Relaxed crystal structures

Cd3SiAs6 (Pnn2), relaxed in r2SCAN+rVV10:
{"group": "Pnn2", "cell": {"a": 5.842, "b": 15.884, "c": 5.564}, "sites": [["Si", "2a", 0, 0, 0], ["Cd", "2b", 0, 0.5, -0.0055], ["Cd", "4c", 0.3721, 0.1903, 0.8607], ["As", "4c", 0.2441, 0.0896, 0.2155], ["As", "4c", 0.7657, 0.0928, 0.7666], ["As", "4c", 0.0452, 0.1693, 0.529]]}

MgCd3Sb2As6 (P1), relaxed in r2SCAN+rVV10:
{"group": "P1", "cell": {"a": 9.666, "b": 7.793, "c": 4.757, "alpha": 90.03, "beta": 119.3, "gamma": 89.73}, "sites": [["Mg", "1a", 0.2658, 0, 0.643], ["Cd", "1a", 0.7341, 0.0022, 0.3583], ["Cd", "1a", 0.7641, 0.5035, 0.6385], ["Cd", "1a", 0.2334, 0.5003, 0.3493], ["Sb", "1a", -0.0008, 0.026, -0.0019], ["Sb", "1a", 0.4974, 0.5299, -0.0049], ["As", "1a", -0.0009, 0.4416, 0.4966], ["As", "1a", 0.4958, 0.9461, 0.4926], ["As", "1a", 0.1838, 0.2472, 0.9216], ["As", "1a", 0.8146, 0.2513, 0.0709], ["As", "1a", 0.6804, 0.7527, 0.9193], ["As", "1a", 0.3113, 0.7537, 0.0681]]}

Mg2Cd8Sb3As17 (C2), relaxed in r2SCAN+rVV10:
{"group": "C2", "cell": {"a": 9.504, "b": 7.857, "c": 23.647, "beta": 119.7}, "sites": [["Cd", "4c", 0.2633, -0.0016, 0.1294], ["Mg", "4c", 0.25, -0.0006, 0.3227], ["Cd", "4c", 0.2651, 0.0034, 0.5308], ["Cd", "4c", 0.2685, 0, 0.7297], ["Cd", "4c", 0.2516, -0.0027, 0.9233], ["Sb", "2a", 0, 0.0308, 0], ["As", "4c", -0.0017, 0.0464, 0.2004], ["Sb", "4c", 0.0002, 0.033, 0.4], ["As", "4c", -0.0002, 0.4378, 0.1002], ["As", "4c", -0.0043, 0.4394, 0.299], ["As", "2b", 0, 0.4452, 0.5], ["As", "4c", 0.1904, 0.25, 0.9863], ["As", "4c", 0.179, 0.2421, 0.1867], ["As", "4c", 0.1893, 0.2499, 0.3844], ["As", "4c", 0.1894, 0.2568, 0.5873], ["As", "4c", 0.1837, 0.2433, 0.7869]]}

Li2CdSi (F-43m), relaxed in r2SCAN+rVV10:
{"group": "F-43m", "cell": {"a": 6.324}, "sites": [["Si", "4a", 0, 0, 0], ["Cd", "4c", 0.25, 0.25, 0.25], ["Li", "4b", 0.5, 0.5, 0.5], ["Li", "4d", 0.75, 0.75, 0.75]]}

Li3Cd2SiAs (P-4m2), relaxed in r2SCAN:
{"group": "P-4m2", "cell": {"a": 4.453, "c": 6.413}, "sites": [["Si", "1a", 0, 0, 0], ["As", "1c", 0.5, 0.5, 0.5], ["Li", "1b", 0.5, 0.5, 0], ["Cd", "2g", 0, 0.5, 0.245], ["Li", "2g", 0, 0.5, 0.7219]]}

Cd2SiAs4 (I-4), relaxed in r2SCAN:
{"group": "I-4", "cell": {"a": 5.121, "c": 12.913}, "sites": [["Si", "2a", 0, 0, 0], ["Cd", "2b", 0, 0, 0.5], ["Cd", "2c", 0, 0.5, 0.25], ["As", "8g", 0.3032, 0.1458, 0.1264]]}

Li2CdSi (P63/mmc), relaxed in r2SCAN+rVV10:
{"group": "P6_3/mmc", "cell": {"a": 4.463, "c": 8.166}, "sites": [["Li", "4f", "1/3", "2/3", 0.5797], ["Cd", "2b", 0, 0, 0.25], ["Si", "2c", "1/3", "2/3", 0.25]]}

Li5Cd4SnSb3 (P-42m), relaxed in r2SCAN:
{"group": "P-42m", "cell": {"a": 6.721, "c": 6.709}, "sites": [["Sn", "1a", 0, 0, 0], ["Li", "1c", 0, 0, 0.5], ["Sb", "1d", 0.5, 0.5, 0], ["Sb", "2f", 0.5, 0, 0.5], ["Cd", "4n", 0.2483, 0.2483, 0.235], ["Li", "4n", 0.7409, 0.7409, 0.7589]]}

Li6Cd5SnSb4 (I-4), relaxed in r2SCAN:
{"group": "I-4", "cell": {"a": 10.564, "c": 6.754}, "sites": [["Sn", "2a", 0, 0, 0], ["Li", "2b", 0, 0, 0.5], ["Sb", "8g", 0.4082, 0.2057, 0.0003], ["Cd", "8g", 0.1999, 0.1043, 0.228], ["Cd", "2c", 0, 0.5, 0.25], ["Li", "8g", 0.2069, 0.1075, 0.7672], ["Li", "2d", 0, 0.5, 0.75]]}

Li6Cd5SnSb4 (I-4), relaxed in r2SCAN+rVV10:
{"group": "I-4", "cell": {"a": 10.506, "c": 6.723}, "sites": [["Sn", "2a", 0, 0, 0], ["Li", "2b", 0, 0, 0.5], ["Sb", "8g", 0.4086, 0.2059, 0.0003], ["Cd", "8g", 0.2001, 0.1046, 0.2278], ["Cd", "2c", 0, 0.5, 0.25], ["Li", "8g", 0.2066, 0.1076, 0.7675], ["Li", "2d", 0, 0.5, 0.75]]}

Li6Cd5SnSb4 (I-4), relaxed in r2SCAN+rVV10:
{"group": "I-4", "cell": {"a": 10.591, "c": 6.638}, "sites": [["Sn", "2a", 0, 0, 0], ["Cd", "2b", 0, 0, 0.5], ["Sb", "8g", 0.4105, 0.2022, -0.004], ["Cd", "8g", 0.2042, 0.1066, 0.2266], ["Li", "2c", 0, 0.5, 0.25], ["Li", "8g", 0.2079, 0.1142, 0.7607], ["Li", "2d", 0, 0.5, 0.75]]}

Li6Cd5SnSb4 (P1), relaxed in r2SCAN+rVV10:
{"group": "P1", "cell": {"a": 8.169, "b": 8.157, "c": 6.7, "alpha": 65.82, "beta": 65.74, "gamma": 80.22}, "sites": [["Sn", "1a", 0, 0, 0], ["Sb", "1a", 0.6151, 0.7966, 0.7966], ["Sb", "1a", 0.4139, 0.1844, 0.2032], ["Sb", "1a", 0.8158, 0.4138, 0.3843], ["Sb", "1a", 0.2312, 0.5963, 0.5854], ["Cd", "1a", 0.2962, 0.8999, 0.1338], ["Cd", "1a", 0.9327, 0.7083, 0.921], ["Cd", "1a", 0.7226, 0.1071, 0.3446], ["Cd", "1a", 0.1105, 0.29, 0.5571], ["Cd", "1a", 0.5162, 0.4857, 0.7638], ["Li", "1a", 0.3006, 0.9, 0.6686], ["Li", "1a", 0.9318, 0.6989, 0.4503], ["Li", "1a", 0.7193, 0.1142, 0.8176], ["Li", "1a", 0.1153, 0.2966, 0.0431], ["Li", "1a", 0.5145, 0.4816, 0.2375], ["Li", "1a", 0.6166, 0.8016, 0.2856]]}
